Relaxed surfaces of Cu2Fe3Co (Pmma)

Miller indices refer to the conventional cell with roughly a = 4.0 Å, b = 2.8 Å, c = 12.1 Å. A slab's termination, or an adsorbate's site, needn't be the most stable one. Unless it was free, the lattice is the bulk crystal's, which may come from another functional.

A (001) slab with H added as an adsorbate (16 Co, 32 Cu, 48 Fe and 1 H atoms, net moment 0.1 μB), relaxed in r2SCAN with the first 48 atoms held:
97
Lattice="5.7305 4.0012 0 -5.7305 4.0012 0 0 0 36.4292" pbc="T T F"
Cu -1.433 1 5.859
Cu 1.433 1 5.859
Cu -2.865 3.001 5.891
Cu 0 3.001 5.891
Cu 2.865 3.001 5.891
Cu -1.433 5.002 5.859
Cu 1.433 5.002 5.859
Cu 0 7.002 5.891
Fe 0 1 7.862
Fe -4.298 3.001 7.919
Fe -1.433 3.001 7.919
Fe 1.433 3.001 7.919
Fe 4.298 3.001 7.919
Fe -2.865 5.002 7.862
Fe 0 5.002 7.862
Fe 2.865 5.002 7.862
Fe -1.433 1 9.898
Fe 1.433 1 9.898
Co -2.865 3.001 9.904
Co 0 3.001 9.904
Co 2.865 3.001 9.904
Fe -1.433 5.002 9.898
Fe 1.433 5.002 9.898
Co 0 7.002 9.904
Co 0 1 11.895
Fe -4.298 3.001 11.903
Fe -1.433 3.001 11.903
Fe 1.433 3.001 11.903
Fe 4.298 3.001 11.903
Co -2.865 5.002 11.895
Co 0 5.002 11.895
Co 2.865 5.002 11.895
Fe -1.433 1 13.876
Fe 1.433 1 13.876
Fe -2.865 3.001 13.931
Fe 0 3.001 13.931
Fe 2.865 3.001 13.931
Fe -1.433 5.002 13.876
Fe 1.433 5.002 13.876
Fe 0 7.002 13.931
Cu 0 1 15.94
Cu -2.865 5.002 15.94
Cu 0 5.002 15.94
Cu 2.865 5.002 15.94
Cu -4.298 3.001 15.977
Cu -1.433 3.001 15.977
Cu 1.433 3.001 15.977
Cu 4.298 3.001 15.977
Cu -2.865 2.983 17.99
Cu 0 2.983 17.99
Cu 2.865 2.983 17.992
Cu -4.299 4.984 17.952
Cu -1.432 4.984 17.952
Cu 1.432 4.984 17.952
Cu 4.298 4.984 17.952
Cu 0 6.984 17.99
Fe 0 0.973 19.998
Fe -2.865 4.973 19.995
Fe 0 4.974 19.998
Fe 2.865 4.976 19.996
Fe -1.432 2.974 20.054
Fe 1.433 2.974 20.055
Fe -1.433 6.975 20.055
Fe 1.432 6.975 20.054
Co -2.865 2.973 22.034
Co 0.003 2.971 22.036
Co 2.865 2.972 22.037
Fe -4.297 4.973 22.027
Fe -1.433 4.973 22.027
Fe 1.433 4.972 22.028
Fe 4.298 4.972 22.028
Co -0.003 6.973 22.036
Co 0.001 0.97 24.033
Fe -1.428 2.97 24.026
Fe 1.43 2.969 24.045
Co -2.865 4.981 24.025
Co -0.001 4.971 24.033
Co 2.865 4.963 24.024
Fe -1.43 6.97 24.045
Fe 1.428 6.971 24.026
Fe -2.865 2.971 26.004
Fe -4.293 4.969 26.009
Fe -1.437 4.969 26.009
Fe 1.436 4.967 26.005
Fe 4.295 4.967 26.005
Fe -0.013 2.968 26.111
Fe 2.865 2.979 26.123
Fe 0.013 6.969 26.111
Cu 0.027 0.951 28.028
Cu -2.865 5.006 28.033
Cu -0.027 4.952 28.028
Cu -1.498 2.947 28.107
Cu 1.406 2.969 28.115
Cu 2.865 4.942 28.079
Cu 1.498 6.948 28.107
Cu -1.406 6.97 28.115
H -2.865 2.371 29.069

A (001) slab with H added as an adsorbate (16 Co, 32 Cu, 48 Fe and 1 H atoms, net moment 0.2 μB), relaxed in r2SCAN with the first 48 atoms held:
97
Lattice="5.7305 4.0012 0 -5.7305 4.0012 0 0 0 36.4292" pbc="T T F"
Cu -1.433 1 5.859
Cu 1.433 1 5.859
Cu -2.865 3.001 5.891
Cu 0 3.001 5.891
Cu 2.865 3.001 5.891
Cu -1.433 5.002 5.859
Cu 1.433 5.002 5.859
Cu 0 7.002 5.891
Fe 0 1 7.862
Fe -4.298 3.001 7.919
Fe -1.433 3.001 7.919
Fe 1.433 3.001 7.919
Fe 4.298 3.001 7.919
Fe -2.865 5.002 7.862
Fe 0 5.002 7.862
Fe 2.865 5.002 7.862
Fe -1.433 1 9.898
Fe 1.433 1 9.898
Co -2.865 3.001 9.904
Co 0 3.001 9.904
Co 2.865 3.001 9.904
Fe -1.433 5.002 9.898
Fe 1.433 5.002 9.898
Co 0 7.002 9.904
Co 0 1 11.895
Fe -4.298 3.001 11.903
Fe -1.433 3.001 11.903
Fe 1.433 3.001 11.903
Fe 4.298 3.001 11.903
Co -2.865 5.002 11.895
Co 0 5.002 11.895
Co 2.865 5.002 11.895
Fe -1.433 1 13.876
Fe 1.433 1 13.876
Fe -2.865 3.001 13.931
Fe 0 3.001 13.931
Fe 2.865 3.001 13.931
Fe -1.433 5.002 13.876
Fe 1.433 5.002 13.876
Fe 0 7.002 13.931
Cu 0 1 15.94
Cu -2.865 5.002 15.94
Cu 0 5.002 15.94
Cu 2.865 5.002 15.94
Cu -4.298 3.001 15.977
Cu -1.433 3.001 15.977
Cu 1.433 3.001 15.977
Cu 4.298 3.001 15.977
Cu -1.432 1 17.953
Cu 1.433 1 17.952
Cu -2.865 3.001 17.99
Cu 0 3.001 17.99
Cu 2.866 3.001 17.99
Cu -1.433 5.002 17.953
Cu 1.433 5.002 17.953
Cu 0 7.002 17.99
Fe 0 1 19.999
Fe -2.865 5.002 19.999
Fe 0.001 5.002 20
Fe 2.865 5.002 20
Fe -4.298 3.002 20.055
Fe -1.433 3.001 20.056
Fe 1.433 3 20.055
Fe 4.298 3.001 20.056
Fe 1.433 1 22.03
Co -2.866 3.001 22.037
Co 0.001 3.001 22.037
Co 2.865 3.001 22.037
Fe -1.43 5.002 22.031
Fe 1.433 5.002 22.032
Fe 4.295 5.002 22.031
Co 0.001 7.002 22.037
Co -0.005 1 24.027
Fe -1.433 3.001 24.041
Fe 1.433 3.01 24.034
Fe 4.298 3.001 24.041
Co -2.86 5.002 24.027
Co -0.002 5.002 24.042
Co 2.867 5.002 24.042
Fe 1.433 6.993 24.034
Fe -1.418 1 26.042
Fe 1.433 1 25.959
Fe -1.448 5.002 26.042
Fe 1.433 5.002 26.047
Fe -2.864 2.998 26.078
Fe -0.001 3.004 26.078
Fe 2.866 3.004 26.078
Fe -0.001 6.999 26.078
Cu 0.029 1 28.075
Cu -1.433 3.001 28.071
Cu 1.433 3.004 28.114
Cu 4.298 3.001 28.071
Cu -2.894 5.002 28.075
Cu -0.009 5.002 28.068
Cu 2.874 5.002 28.068
Cu 1.433 6.999 28.114
H 1.433 1 29.044

A (001) slab with S added as an adsorbate (16 Co, 32 Cu, 48 Fe and 1 S atoms), relaxed in r2SCAN with the first 48 atoms held:
97
Lattice="5.7305 4.0012 0 -5.7305 4.0012 0 0 0 36.4292" pbc="T T F"
Cu -1.433 1 5.859
Cu 1.433 1 5.859
Cu -2.865 3.001 5.891
Cu 0 3.001 5.891
Cu 2.865 3.001 5.891
Cu -1.433 5.002 5.859
Cu 1.433 5.002 5.859
Cu 0 7.002 5.891
Fe 0 1 7.862
Fe -4.298 3.001 7.919
Fe -1.433 3.001 7.919
Fe 1.433 3.001 7.919
Fe 4.298 3.001 7.919
Fe -2.865 5.002 7.862
Fe 0 5.002 7.862
Fe 2.865 5.002 7.862
Fe -1.433 1 9.898
Fe 1.433 1 9.898
Co -2.865 3.001 9.904
Co 0 3.001 9.904
Co 2.865 3.001 9.904
Fe -1.433 5.002 9.898
Fe 1.433 5.002 9.898
Co 0 7.002 9.904
Co 0 1 11.895
Fe -4.298 3.001 11.903
Fe -1.433 3.001 11.903
Fe 1.433 3.001 11.903
Fe 4.298 3.001 11.903
Co -2.865 5.002 11.895
Co 0 5.002 11.895
Co 2.865 5.002 11.895
Fe -1.433 1 13.876
Fe 1.433 1 13.876
Fe -2.865 3.001 13.931
Fe 0 3.001 13.931
Fe 2.865 3.001 13.931
Fe -1.433 5.002 13.876
Fe 1.433 5.002 13.876
Fe 0 7.002 13.931
Cu 0 1 15.94
Cu -2.865 5.002 15.94
Cu 0 5.002 15.94
Cu 2.865 5.002 15.94
Cu -4.298 3.001 15.977
Cu -1.433 3.001 15.977
Cu 1.433 3.001 15.977
Cu 4.298 3.001 15.977
Cu -1.431 1 17.951
Cu 1.433 1 17.951
Cu -2.865 3 17.992
Cu 0 3.002 17.992
Cu 2.865 3.002 17.992
Cu -1.434 5.002 17.951
Cu 1.433 5.002 17.954
Cu 0 7.001 17.992
Fe 0.001 1 19.997
Fe -2.866 5.002 19.997
Fe -0.002 5.002 19.998
Fe 2.867 5.002 19.998
Fe -4.298 3.001 20.054
Fe -1.433 3.001 20.056
Fe 1.433 3.001 20.054
Fe 4.298 3.001 20.056
Fe -1.432 1 22.029
Fe 1.433 1 22.032
Co -2.865 3.002 22.038
Co 0 3 22.038
Co 2.865 3 22.038
Fe -1.434 5.002 22.029
Fe 1.433 5.002 22.024
Co 0 7.003 22.038
Co -0.002 1 24.035
Fe -4.298 3.001 24.036
Fe -1.433 3.001 24.04
Fe 1.433 3.001 24.036
Fe 4.298 3.001 24.04
Co -2.864 5.002 24.035
Co 0.002 5.002 24.026
Co 2.864 5.002 24.026
Fe 1.433 1 26.01
Fe -1.419 5.002 26
Fe 1.433 5.002 26.007
Fe 4.284 5.002 26
Fe -2.886 3.002 26.097
Fe 0.021 3 26.097
Fe 2.845 3 26.097
Fe 0.021 7.003 26.097
Cu -0.139 1 28.049
Cu -2.726 5.002 28.049
Cu 0.059 5.002 28.027
Cu 2.806 5.002 28.027
Cu -1.433 3.001 28.067
Cu 4.298 3.001 28.067
Cu 1.433 2.92 28.208
Cu -4.298 3.082 28.208
S 1.433 1 29.618

A (001) slab with S added as an adsorbate (16 Co, 32 Cu, 48 Fe and 1 S atoms, net moment 0.2 μB), relaxed in r2SCAN with the first 48 atoms held:
97
Lattice="5.7305 4.0012 0 -5.7305 4.0012 0 0 0 36.4292" pbc="T T F"
Cu -1.433 1 5.859
Cu 1.433 1 5.859
Cu -2.865 3.001 5.891
Cu 0 3.001 5.891
Cu 2.865 3.001 5.891
Cu -1.433 5.002 5.859
Cu 1.433 5.002 5.859
Cu 0 7.002 5.891
Fe 0 1 7.862
Fe -4.298 3.001 7.919
Fe -1.433 3.001 7.919
Fe 1.433 3.001 7.919
Fe 4.298 3.001 7.919
Fe -2.865 5.002 7.862
Fe 0 5.002 7.862
Fe 2.865 5.002 7.862
Fe -1.433 1 9.898
Fe 1.433 1 9.898
Co -2.865 3.001 9.904
Co 0 3.001 9.904
Co 2.865 3.001 9.904
Fe -1.433 5.002 9.898
Fe 1.433 5.002 9.898
Co 0 7.002 9.904
Co 0 1 11.895
Fe -4.298 3.001 11.903
Fe -1.433 3.001 11.903
Fe 1.433 3.001 11.903
Fe 4.298 3.001 11.903
Co -2.865 5.002 11.895
Co 0 5.002 11.895
Co 2.865 5.002 11.895
Fe -1.433 1 13.876
Fe 1.433 1 13.876
Fe -2.865 3.001 13.931
Fe 0 3.001 13.931
Fe 2.865 3.001 13.931
Fe -1.433 5.002 13.876
Fe 1.433 5.002 13.876
Fe 0 7.002 13.931
Cu 0 1 15.94
Cu -2.865 5.002 15.94
Cu 0 5.002 15.94
Cu 2.865 5.002 15.94
Cu -4.298 3.001 15.977
Cu -1.433 3.001 15.977
Cu 1.433 3.001 15.977
Cu 4.298 3.001 15.977
Cu -2.865 2.941 17.991
Cu 0.002 2.941 17.989
Cu 2.865 2.941 17.99
Cu -4.298 4.941 17.952
Cu -1.433 4.941 17.952
Cu 1.433 4.943 17.952
Cu 4.298 4.943 17.952
Cu -0.002 6.942 17.989
Fe 0 0.934 19.997
Fe -2.865 4.936 19.996
Fe 0 4.935 19.997
Fe 2.865 4.934 19.996
Fe -1.431 2.934 20.054
Fe 1.433 2.934 20.055
Fe -1.434 6.936 20.055
Fe 1.431 6.936 20.054
Co -2.865 2.934 22.029
Co 0 2.934 22.033
Co 2.865 2.934 22.038
Fe -4.298 4.936 22.031
Fe -1.433 4.936 22.031
Fe 1.433 4.932 22.031
Fe 4.297 4.932 22.031
Co 0 6.935 22.033
Co 0 0.932 24.03
Fe -1.433 2.933 24.027
Fe 1.43 2.933 24.037
Co -2.865 4.93 24.031
Co 0 4.934 24.03
Co 2.865 4.937 24.031
Fe -1.43 6.934 24.037
Fe 1.433 6.934 24.027
Fe -0.029 2.932 26.047
Fe -4.282 4.938 26.022
Fe -1.449 4.938 26.022
Fe 1.449 4.928 26.022
Fe 4.282 4.928 26.022
Fe 0.029 6.933 26.047
Fe -2.865 2.932 26.093
Fe 2.865 2.932 26.054
Cu 0 0.929 28.01
Cu 0 4.93 28.01
Cu -1.48 2.929 28.074
Cu 1.293 2.93 28.064
Cu -1.294 6.931 28.064
Cu 1.479 6.931 28.075
Cu 2.865 4.849 28.155
Cu -2.865 5.011 28.155
S 2.865 2.928 29.612

A (001) slab (16 Co, 32 Cu and 48 Fe atoms, net moment 0.1 μB), relaxed in r2SCAN with the first 48 atoms held:
96
Lattice="5.7305 4.0012 0 -5.7305 4.0012 0 0 0 36.4292" pbc="T T F"
Cu -1.433 1 5.859
Cu 1.433 1 5.859
Cu -2.865 3.001 5.891
Cu 0 3.001 5.891
Cu 2.865 3.001 5.891
Cu -1.433 5.002 5.859
Cu 1.433 5.002 5.859
Cu 0 7.002 5.891
Fe 0 1 7.862
Fe -4.298 3.001 7.919
Fe -1.433 3.001 7.919
Fe 1.433 3.001 7.919
Fe 4.298 3.001 7.919
Fe -2.865 5.002 7.862
Fe 0 5.002 7.862
Fe 2.865 5.002 7.862
Fe -1.433 1 9.898
Fe 1.433 1 9.898
Co -2.865 3.001 9.904
Co 0 3.001 9.904
Co 2.865 3.001 9.904
Fe -1.433 5.002 9.898
Fe 1.433 5.002 9.898
Co 0 7.002 9.904
Co 0 1 11.895
Fe -4.298 3.001 11.903
Fe -1.433 3.001 11.903
Fe 1.433 3.001 11.903
Fe 4.298 3.001 11.903
Co -2.865 5.002 11.895
Co 0 5.002 11.895
Co 2.865 5.002 11.895
Fe -1.433 1 13.876
Fe 1.433 1 13.876
Fe -2.865 3.001 13.931
Fe 0 3.001 13.931
Fe 2.865 3.001 13.931
Fe -1.433 5.002 13.876
Fe 1.433 5.002 13.876
Fe 0 7.002 13.931
Cu 0 1 15.94
Cu -2.865 5.002 15.94
Cu 0 5.002 15.94
Cu 2.865 5.002 15.94
Cu -4.298 3.001 15.977
Cu -1.433 3.001 15.977
Cu 1.433 3.001 15.977
Cu 4.298 3.001 15.977
Cu -1.432 1 17.953
Cu 1.433 1 17.953
Cu -2.865 3.001 17.992
Cu 0 3.001 17.992
Cu 2.865 3.001 17.992
Cu -1.433 5.002 17.953
Cu 1.433 5.002 17.954
Cu 0 7.002 17.992
Fe 0 1 20.001
Fe -2.866 5.002 20.001
Fe 0 5.002 20
Fe 2.866 5.002 20
Fe -4.298 3.001 20.057
Fe -1.433 3.001 20.058
Fe 1.433 3.001 20.057
Fe 4.298 3.001 20.058
Fe -1.432 1 22.033
Fe 1.433 1 22.033
Co -2.865 3.001 22.041
Co 0 3.001 22.041
Co 2.866 3.001 22.041
Fe -1.433 5.002 22.033
Fe 1.433 5.002 22.031
Co 0 7.002 22.041
Co 0 1 24.037
Fe -4.298 3.003 24.04
Fe -1.433 3.001 24.041
Fe 1.433 2.999 24.04
Fe 4.298 3.001 24.041
Co -2.866 5.002 24.037
Co 0 5.002 24.033
Co 2.865 5.002 24.033
Fe 1.433 1 26.025
Fe -1.431 5.002 26.016
Fe 1.433 5.002 26.011
Fe 4.297 5.002 26.016
Fe -2.866 3.001 26.083
Fe 0 3.001 26.083
Fe 2.865 3.001 26.083
Fe 0 7.002 26.083
Cu -0.005 1 28.047
Cu -2.86 5.002 28.047
Cu 0.007 5.002 28.048
Cu 2.858 5.002 28.048
Cu -4.298 3.009 28.087
Cu -1.433 3.001 28.086
Cu 1.433 2.993 28.087
Cu 4.298 3.001 28.086
